Relaxed structures from a DFT study of an adlayer of Me-amd on Al/Co-terminated CoAl(110)

They can include metastable forms and reference structures, such as a clean host or a free molecule. Learned potentials proposed many of the starting structures, and made any amorphous part.

A slab (56 Al, 32 C, 56 Co, 72 H and 16 N atoms), relaxed in rev-vdW-DF2 with the first 56 atoms held:
232
Lattice="13.9062 0 0 -4.6354 11.472 0 0 0 27.5" pbc="T T F"
Al 0 0 6
Al 6.953 0 6
Co 4.635 0.819 6
Co 11.589 0.819 6
Al 2.318 1.639 6
Al 9.271 1.639 6
Co 0 2.458 6
Co 6.953 2.458 6
Al 4.635 3.278 6
Al 11.589 3.278 6
Co 2.318 4.097 6
Co 9.271 4.097 6
Al 0 4.917 6
Al 6.953 4.917 6
Co -2.318 5.736 6
Co 4.635 5.736 6
Al 2.318 6.555 6
Al 9.271 6.555 6
Co 0 7.375 6
Co 6.953 7.375 6
Al -2.318 8.194 6
Al 4.635 8.194 6
Co 2.318 9.014 6
Co 9.271 9.014 6
Al 0 9.833 6
Al 6.953 9.833 6
Co -2.318 10.653 6
Co 4.635 10.653 6
Al 3.477 0 8.007
Al 10.43 0 8.007
Co 1.159 0.819 8.007
Co 8.112 0.819 8.007
Al 5.794 1.639 8.007
Al 12.747 1.639 8.007
Co 3.477 2.458 8.007
Co 10.43 2.458 8.007
Al 1.159 3.278 8.007
Al 8.112 3.278 8.007
Co -1.159 4.097 8.007
Co 5.794 4.097 8.007
Al 3.477 4.917 8.007
Al 10.43 4.917 8.007
Co 1.159 5.736 8.007
Co 8.112 5.736 8.007
Al -1.159 6.555 8.007
Al 5.794 6.555 8.007
Co 3.477 7.375 8.007
Co 10.43 7.375 8.007
Al 1.159 8.194 8.007
Al 8.112 8.194 8.007
Co -1.159 9.014 8.007
Co 5.794 9.014 8.007
Al -3.477 9.833 8.007
Al 3.477 9.833 8.007
Co 1.159 10.653 8.007
Co 8.112 10.653 8.007
Al 0.022 0.011 9.999
Al 6.975 0.011 9.999
Co 4.643 0.798 10.011
Co 11.596 0.798 10.011
Al 2.342 1.638 9.998
Al 9.295 1.638 9.998
Co 0.021 2.468 9.984
Co 6.974 2.468 9.984
Al 4.642 3.295 9.974
Al 11.595 3.295 9.974
Co 2.328 4.116 10.021
Co 9.281 4.116 10.021
Al -0.01 4.929 10.003
Al 6.944 4.929 10.003
Al 2.29 6.526 10.012
Al 9.243 6.526 10.012
Co -0.041 7.36 9.986
Co 6.912 7.36 9.986
Al -2.327 8.18 10.017
Al 4.626 8.18 10.017
Co 2.31 9.023 9.977
Co 9.263 9.023 9.977
Al -0.005 9.847 10.034
Al 6.948 9.847 10.034
Co 4.631 5.73 10.051
Co 11.585 5.73 10.051
Co -2.305 10.668 10.051
Co 4.649 10.668 10.051
Co 3.513 2.516 11.86
Co 10.466 2.516 11.86
Co -1.272 4.264 11.945
Co 5.681 4.264 11.945
Co 3.406 7.347 11.896
Co 10.359 7.347 11.896
Al 1.093 8.13 11.896
Al 8.046 8.13 11.896
Co 1.159 0.912 11.981
Co 8.112 0.912 11.981
Al 5.797 1.7 11.97
Al 12.75 1.7 11.97
Al 1.196 3.291 11.983
Al 8.149 3.291 11.983
Co 0.956 5.741 12.02
Co 7.909 5.741 12.02
Co -1.193 9.05 11.975
Co 5.76 9.05 11.975
Al -3.505 9.793 12.011
Al 3.448 9.792 12.011
Co 1.239 10.753 11.954
Co 8.192 10.753 11.954
Al 3.562 0.104 12.36
Al 10.515 0.104 12.36
Al 3.404 4.977 12.41
Al 10.357 4.977 12.409
Al -1.376 6.729 12.767
Al 5.578 6.729 12.766
H -1.186 3.457 13.302
H 5.767 3.457 13.302
N 0.873 4.45 13.649
N 7.826 4.449 13.649
H -0.746 9.038 13.569
H 6.207 9.038 13.569
N 2.299 10.243 13.658
N 9.253 10.244 13.657
H 1.007 8.615 13.843
H 7.96 8.616 13.842
N 1.245 0.664 13.88
N 8.198 0.663 13.881
C -0.48 4.114 14.035
C 6.473 4.114 14.035
H 2.624 2.194 14.133
H 9.578 2.193 14.133
H 0.751 6.772 14.346
H 7.706 6.77 14.347
H -2.385 9.601 14.282
H 4.567 9.601 14.283
C -1.3 9.73 14.329
C 5.653 9.731 14.33
N -0.81 11.079 14.279
N 6.143 11.079 14.279
N 3.032 4.604 14.398
N 9.985 4.604 14.398
C 1.741 9.159 14.438
C 8.693 9.16 14.438
H -1.002 4.951 14.487
H 5.951 4.952 14.487
C -4.015 11.153 14.468
C 2.938 11.152 14.468
C 1.848 1.672 14.709
C 8.801 1.672 14.709
H -0.495 3.263 14.741
H 6.458 3.263 14.741
C 1.771 4.469 14.698
C 8.724 4.468 14.697
H 2.491 8.43 14.794
H 9.444 8.431 14.794
N -1.286 6.903 14.881
N 5.669 6.904 14.881
H 1.05 2.359 14.989
H 8.003 2.358 14.989
H 4.465 3.266 15.063
H 11.419 3.266 15.062
C 0.125 6.939 15.233
C 7.08 6.939 15.233
H -0.973 9.175 15.212
H 5.98 9.175 15.212
H 1.158 9.556 15.277
H 8.111 9.557 15.276
C 4.327 0.131 15.434
C 11.28 0.132 15.434
N 5.063 1.218 15.437
N 12.016 1.218 15.437
C 3.971 4.179 15.422
C 10.924 4.179 15.422
H 2.317 1.3 15.627
H 9.27 1.3 15.627
H 4.696 4.959 15.646
H 11.649 4.959 15.647
H 0.402 7.898 15.683
H 7.357 7.899 15.68
N 3.593 7.278 15.934
N 10.545 7.281 15.934
C -3.948 10.888 15.949
C 3.005 10.888 15.949
H 0.395 6.193 15.973
H 7.348 6.195 15.976
C -2.071 7.106 15.995
C 4.884 7.108 15.995
C 1.337 4.279 16.146
C 8.29 4.279 16.146
H -3.492 9.904 16.132
H 3.46 9.904 16.133
H 0.254 4.335 16.27
H 7.207 4.335 16.27
H 3.489 3.915 16.367
H 10.441 3.914 16.366
H 2.004 10.859 16.387
H 8.958 10.859 16.387
H 1.255 0.175 16.488
H 8.208 0.175 16.489
H -0.886 2.64 16.601
H 6.067 2.64 16.602
H 1.66 3.318 16.567
H 8.613 3.318 16.567
C 5.432 1.754 16.735
C 12.385 1.754 16.734
H -1.418 10.165 16.712
H 5.535 10.165 16.712
H 1.8 5.065 16.756
H 8.754 5.065 16.756
C -0.662 10.949 16.774
C 6.291 10.95 16.774
H 1.814 7.706 16.938
H 8.769 7.719 16.938
C 2.862 7.479 17.17
C 9.815 7.483 17.171
H 4.561 2.085 17.34
H 11.515 2.085 17.339
H 0.226 10.525 17.274
H 7.179 10.527 17.274
H 6.001 1.054 17.376
H 12.955 1.054 17.376
C -1.366 7.071 17.358
C 5.589 7.078 17.358
H 3.587 0.25 17.456
H 10.539 0.251 17.456
H -0.831 6.119 17.502
H 6.119 6.124 17.508
H -0.615 7.868 17.468
H 6.345 7.871 17.462
H 2.855 6.588 17.833
H 9.801 6.59 17.831
H 3.231 8.323 17.788
H 10.19 8.323 17.792
H -2.075 7.171 18.183
H 4.882 7.188 18.182

A slab (56 Al and 56 Co atoms), relaxed in rev-vdW-DF2 with the first 56 atoms held:
112
Lattice="13.9062 0 0 -4.6354 11.472 0 0 0 27.5" pbc="T T F"
Al 0 0 6
Al 6.953 0 6
Co 4.635 0.819 6
Co 11.589 0.819 6
Al 2.318 1.639 6
Al 9.271 1.639 6
Co 0 2.458 6
Co 6.953 2.458 6
Al 4.635 3.278 6
Al 11.589 3.278 6
Co 2.318 4.097 6
Co 9.271 4.097 6
Al 0 4.917 6
Al 6.953 4.917 6
Co -2.318 5.736 6
Co 4.635 5.736 6
Al 2.318 6.555 6
Al 9.271 6.555 6
Co 0 7.375 6
Co 6.953 7.375 6
Al -2.318 8.194 6
Al 4.635 8.194 6
Co 2.318 9.014 6
Co 9.271 9.014 6
Al 0 9.833 6
Al 6.953 9.833 6
Co -2.318 10.653 6
Co 4.635 10.653 6
Al 3.477 0 8.007
Al 10.43 0 8.007
Co 1.159 0.819 8.007
Co 8.112 0.819 8.007
Al 5.794 1.639 8.007
Al 12.747 1.639 8.007
Co 3.477 2.458 8.007
Co 10.43 2.458 8.007
Al 1.159 3.278 8.007
Al 8.112 3.278 8.007
Co -1.159 4.097 8.007
Co 5.794 4.097 8.007
Al 3.477 4.917 8.007
Al 10.43 4.917 8.007
Co 1.159 5.736 8.007
Co 8.112 5.736 8.007
Al -1.159 6.555 8.007
Al 5.794 6.555 8.007
Co 3.477 7.375 8.007
Co 10.43 7.375 8.007
Al 1.159 8.194 8.007
Al 8.112 8.194 8.007
Co -1.159 9.014 8.007
Co 5.794 9.014 8.007
Al -3.477 9.833 8.007
Al 3.477 9.833 8.007
Co 1.159 10.653 8.007
Co 8.112 10.653 8.007
Al 0 0 10.015
Al 6.954 -0.001 10.016
Co 4.636 0.82 9.994
Co 11.589 0.819 9.993
Al 2.318 1.639 10.016
Al 9.271 1.638 10.015
Co 0 2.458 9.993
Co 6.953 2.458 9.995
Al 4.635 3.279 10.014
Al 11.588 3.278 10.016
Co 2.317 4.098 9.993
Co 9.271 4.097 9.994
Al 0 4.917 10.015
Al 6.953 4.917 10.016
Co -2.318 5.736 9.994
Co 4.634 5.738 9.994
Al 2.317 6.555 10.016
Al 9.27 6.556 10.014
Co 0 7.375 9.993
Co 6.952 7.376 9.994
Al -2.318 8.194 10.016
Al 4.636 8.194 10.014
Co 2.319 9.012 9.994
Co 9.271 9.014 9.993
Al 0.001 9.833 10.014
Al 6.954 9.834 10.016
Co -2.317 10.653 9.994
Co 4.636 10.651 9.994
Co 1.156 0.818 11.937
Co 8.114 0.822 11.938
Co 3.48 2.461 11.938
Co 10.426 2.456 11.938
Co -1.156 4.099 11.937
Co 5.792 4.095 11.938
Co 1.157 5.736 11.938
Co 8.115 5.737 11.938
Co 3.48 7.378 11.939
Co 10.427 7.373 11.937
Co -1.156 9.016 11.937
Co 5.791 9.011 11.939
Co 1.156 10.652 11.938
Co 8.113 10.654 11.938
Al 3.474 0.003 12.13
Al 5.796 1.637 12.131
Al 12.745 1.641 12.129
Al 1.161 3.277 12.129
Al 8.111 3.28 12.131
Al 3.476 4.92 12.131
Al 10.432 4.914 12.13
Al -1.16 6.558 12.129
Al 5.796 6.553 12.132
Al 1.161 8.193 12.131
Al 8.109 8.196 12.131
Al -3.476 9.831 12.129
Al 3.474 9.836 12.131
Al 5.795 11.469 12.132
